Relaxed structures: Fm-3m PbTe(100) on 4H SiC(11-20)

5 cells of PbTe(100) on 2 of SiC(11-20), with [031] along [0001]; the film is strained by +3.5% and −2.2% in the plane and +0.1% along its normal. The learned potential PET-MAD placed the film on the substrate, for up to three pairs of terminations. DFT then relaxed up to 6 Å on each side of the interface, with the rest of the substrate held and the rest of the film rigid, and the same atoms of each slab alone.

The interface (96 C, 35 Pb, 96 Si and 35 Te atoms), relaxed in r2SCAN+rVV10:
262
Lattice="0 10.0628 0 -10.6485 0 0 0 0 53.76" pbc="T T F"
C -8.004 1.851 7.4
C -2.679 1.851 7.4
C -7.97 6.88 7.404
C -2.646 6.88 7.404
C -9.747 4.351 7.482
C -4.423 4.351 7.482
C -6.23 9.383 7.483
C -0.906 9.383 7.483
Si -7.798 0.123 7.642
Si -2.474 0.123 7.642
Si -8.181 5.153 7.645
Si -2.856 5.153 7.645
Si -9.568 2.62 7.67
Si -4.244 2.62 7.67
Si -6.407 7.652 7.671
Si -1.083 7.652 7.671
C -5.346 1.866 8.938
C -0.022 1.866 8.938
Si -7.104 2.509 8.891
Si -1.78 2.509 8.891
C -7.098 4.388 8.936
C -1.774 4.388 8.936
Si -5.347 5.022 8.917
Si -0.023 5.022 8.917
C -10.628 6.898 8.938
C -5.304 6.898 8.938
Si -8.872 7.544 8.892
Si -3.547 7.544 8.892
C -8.879 9.423 8.936
C -3.555 9.423 8.936
Si -10.631 10.053 8.919
Si -5.307 10.053 8.919
C -7.984 1.886 10.476
C -2.659 1.886 10.476
Si -9.764 2.518 10.507
Si -4.44 2.518 10.507
C -9.777 4.41 10.488
C -4.453 4.41 10.488
Si -8 5.029 10.503
Si -2.675 5.029 10.503
C -7.991 6.919 10.475
C -2.666 6.919 10.475
Si -6.21 7.549 10.507
Si -0.886 7.549 10.507
C -6.199 9.441 10.491
C -0.874 9.441 10.491
Si -7.976 10.06 10.503
Si -2.652 10.06 10.503
C -5.327 1.882 12.027
C -0.003 1.882 12.027
Si -7.102 2.513 12.021
Si -1.778 2.513 12.021
C -7.101 4.406 12.024
C -1.777 4.406 12.024
Si -5.327 5.027 12.027
Si -0.003 5.027 12.027
C -10.647 6.913 12.027
C -5.323 6.913 12.027
Si -8.872 7.545 12.021
Si -3.548 7.545 12.021
C -8.872 9.437 12.024
C -3.548 9.437 12.024
Si -10.646 10.059 12.027
Si -5.322 10.059 12.027
C -7.986 1.884 13.561
C -2.662 1.884 13.561
Si -9.761 2.515 13.561
Si -4.437 2.515 13.561
C -9.761 4.407 13.561
C -4.437 4.407 13.561
Si -7.986 5.03 13.561
Si -2.662 5.03 13.561
C -7.986 6.916 13.561
C -2.662 6.916 13.561
Si -6.212 7.546 13.561
Si -0.887 7.546 13.561
C -6.212 9.438 13.561
C -0.887 9.438 13.561
Si -7.986 10.062 13.561
Si -2.662 10.062 13.561
C -5.324 1.884 15.098
C 0 1.884 15.098
Si -7.099 2.515 15.098
Si -1.775 2.515 15.098
C -7.099 4.407 15.098
C -1.775 4.407 15.098
Si -5.324 5.03 15.098
Si 0 5.03 15.098
C -5.324 6.916 15.098
C 0 6.916 15.098
Si -8.874 7.546 15.098
Si -3.549 7.546 15.098
C -8.874 9.438 15.098
C -3.549 9.438 15.098
Si -5.324 10.062 15.098
Si 0 10.062 15.098
C -7.986 1.884 16.635
C -2.662 1.884 16.635
Si -9.761 2.515 16.635
Si -4.437 2.515 16.635
C -9.761 4.407 16.635
C -4.437 4.407 16.635
Si -7.986 5.03 16.635
Si -2.662 5.03 16.635
C -7.986 6.916 16.635
C -2.662 6.916 16.635
Si -6.212 7.546 16.635
Si -0.887 7.546 16.635
C -6.212 9.438 16.635
C -0.887 9.438 16.635
Si -7.986 10.062 16.635
Si -2.662 10.062 16.635
C -5.324 1.884 18.172
C 0 1.884 18.172
Si -7.099 2.515 18.172
Si -1.775 2.515 18.172
C -7.099 4.407 18.172
C -1.775 4.407 18.172
Si -5.324 5.03 18.172
Si 0 5.03 18.172
C -5.324 6.916 18.172
C 0 6.916 18.172
Si -8.874 7.546 18.172
Si -3.549 7.546 18.172
C -8.874 9.438 18.172
C -3.549 9.438 18.172
Si -5.324 10.062 18.172
Si 0 10.062 18.172
Si -7.988 0.008 19.698
Si -2.666 -0.001 19.716
C -7.986 1.889 19.703
C -2.664 1.885 19.727
Si -9.766 2.51 19.719
Si -4.439 2.506 19.725
C -9.761 4.404 19.722
C -4.428 4.4 19.707
Si -7.986 5.028 19.707
Si -2.653 5.019 19.725
C -7.984 6.914 19.692
C -2.656 6.908 19.71
Si -0.888 7.543 19.707
Si -6.21 7.551 19.697
C -6.213 9.441 19.712
C -0.895 9.434 19.704
Si -0.012 0 21.236
Si -7.099 2.52 21.245
C -7.092 4.41 21.233
Si -5.319 5.028 21.226
C -5.321 6.917 21.221
C -0.004 6.904 21.248
Si -3.552 7.549 21.228
Si -8.886 7.561 21.2
C -8.886 9.447 21.213
Si -5.324 0.007 21.257
C -5.319 1.887 21.269
C -0.015 1.883 21.257
Si -1.785 2.507 21.285
C -1.769 4.401 21.275
Si -10.644 5.014 21.271
C -3.549 9.441 21.255
C -7.971 6.901 22.703
Si -6.227 7.572 22.742
Si -7.993 0.029 22.762
C -8.006 1.902 22.751
Si -9.769 2.473 22.824
C -9.744 4.388 22.836
C -4.382 4.373 22.784
Si -7.971 5.018 22.787
C -2.655 6.88 22.811
Si -0.904 7.539 22.773
C -6.243 9.448 22.789
C -0.937 9.4 22.762
Si -2.689 10.057 22.843
C -2.673 1.874 22.869
Si -4.459 2.493 22.867
Si -2.623 4.995 22.858
Si -5.432 5.1 24.071
Si -3.774 7.647 24.059
Si -8.911 7.663 24.085
C -5.378 6.881 24.241
C -8.9 9.42 24.191
Si -10.604 10.008 24.216
Si -5.351 0.067 24.319
C -10.645 1.764 24.33
C -5.42 1.898 24.331
Si -1.666 2.513 24.344
Si -7.167 2.566 24.328
C -7.064 4.444 24.29
C -10.585 6.908 24.297
C -3.673 9.386 24.266
C -1.706 4.364 24.358
Si -10.639 5.027 24.355
Pb -7.342 6.452 25.958
Te -0.58 8.063 26.053
Pb -9.028 1.575 26.243
Te -9.661 4.538 26.746
Te -6.404 9.563 26.684
Te -2.381 1.768 26.819
Pb -5.348 2.442 26.756
Pb -2.006 4.847 26.821
Pb -3.543 8.8 27.077
Te -4.871 5.682 27.246
Te -10.03 0.626 30.267
Pb -2.335 1.625 30.335
Te -5.831 2.637 30.312
Te -1.544 4.671 30.297
Te -7.905 6.668 30.252
Te -3.669 8.697 30.31
Pb -6.691 9.646 30.331
Pb -8.848 3.626 30.366
Pb -4.613 5.581 30.379
Pb -0.211 7.644 30.376
Pb -10.03 0.617 33.487
Te -2.576 1.623 33.487
Pb -5.771 2.629 33.487
Te -8.965 3.635 33.487
Pb -1.511 4.642 33.487
Te -4.706 5.648 33.487
Pb -7.901 6.654 33.487
Te -0.447 7.661 33.487
Pb -3.641 8.667 33.487
Te -6.836 9.673 33.487
Te -10.03 0.617 36.744
Pb -2.576 1.623 36.744
Te -5.771 2.629 36.744
Pb -8.965 3.635 36.744
Te -1.511 4.642 36.744
Pb -4.706 5.648 36.744
Te -7.901 6.654 36.744
Pb -0.447 7.661 36.744
Te -3.641 8.667 36.744
Pb -6.836 9.673 36.744
Pb -10.03 0.617 40.002
Te -2.576 1.623 40.002
Pb -5.771 2.629 40.002
Te -8.965 3.635 40.002
Pb -1.511 4.642 40.002
Te -4.706 5.648 40.002
Pb -7.901 6.654 40.002
Te -0.447 7.661 40.002
Pb -3.641 8.667 40.002
Te -6.836 9.673 40.002
Te -10.033 0.615 43.294
Te -5.773 2.628 43.294
Te -1.514 4.64 43.294
Te -7.903 6.653 43.294
Te -3.643 8.665 43.294
Pb -2.562 1.618 43.391
Pb -8.951 3.631 43.391
Pb -4.691 5.643 43.391
Pb -0.432 7.656 43.391
Pb -6.821 9.668 43.391
Pb -10.029 0.619 46.36
Pb -5.77 2.631 46.36
Pb -1.51 4.644 46.36
Pb -7.899 6.656 46.36
Pb -3.64 8.669 46.36
Te -2.578 1.623 46.51
Te -8.967 3.636 46.51
Te -4.708 5.649 46.51
Te -0.448 7.661 46.51
Te -6.837 9.674 46.51

The strained slab of Fm-3m PbTe(100) alone (35 Pb and 35 Te atoms), relaxed in r2SCAN+rVV10:
70
Lattice="0 10.0628 0 -10.6485 0 0 0 0 33.6" pbc="T T F"
Te -2.457 1.541 7.043
Te -8.843 3.557 7.036
Te -4.588 5.568 7.042
Te -0.327 7.577 7.038
Te -6.718 9.596 7.043
Pb -10.144 0.571 7.182
Pb -5.884 2.586 7.177
Pb -1.629 4.596 7.179
Pb -8.016 6.616 7.183
Pb -3.756 8.625 7.181
Pb -2.507 1.54 10.178
Pb -8.895 3.55 10.176
Pb -4.643 5.567 10.178
Pb -0.387 7.576 10.174
Pb -6.772 9.594 10.176
Te -9.954 0.533 10.254
Te -5.694 2.546 10.252
Te -1.432 4.557 10.253
Te -7.825 6.573 10.252
Te -3.57 8.589 10.252
Pb -10.003 0.547 13.54
Te -2.55 1.553 13.54
Pb -5.744 2.559 13.54
Te -8.939 3.566 13.54
Pb -1.485 4.572 13.54
Te -4.679 5.578 13.54
Pb -7.874 6.585 13.54
Te -0.42 7.591 13.54
Pb -3.614 8.597 13.54
Te -6.809 9.603 13.54
Te -10.003 0.547 16.798
Pb -2.55 1.553 16.798
Te -5.744 2.559 16.798
Pb -8.939 3.566 16.798
Te -1.485 4.572 16.798
Pb -4.679 5.578 16.798
Te -7.874 6.585 16.798
Pb -0.42 7.591 16.798
Te -3.614 8.597 16.798
Pb -6.809 9.603 16.798
Pb -10.003 0.547 20.055
Te -2.55 1.553 20.055
Pb -5.744 2.559 20.055
Te -8.939 3.566 20.055
Pb -1.485 4.572 20.055
Te -4.679 5.578 20.055
Pb -7.874 6.585 20.055
Te -0.42 7.591 20.055
Pb -3.614 8.597 20.055
Te -6.809 9.603 20.055
Te -10.006 0.546 23.347
Te -5.746 2.558 23.347
Te -1.487 4.571 23.347
Te -7.876 6.583 23.347
Te -3.617 8.596 23.347
Pb -2.535 1.548 23.444
Pb -8.924 3.561 23.444
Pb -4.665 5.574 23.444
Pb -0.405 7.586 23.444
Pb -6.795 9.599 23.444
Pb -10.002 0.549 26.413
Pb -5.743 2.561 26.413
Pb -1.483 4.574 26.413
Pb -7.872 6.587 26.413
Pb -3.613 8.599 26.413
Te -2.551 1.554 26.564
Te -8.94 3.566 26.564
Te -4.681 5.579 26.564
Te -0.422 7.591 26.564
Te -6.811 9.604 26.564
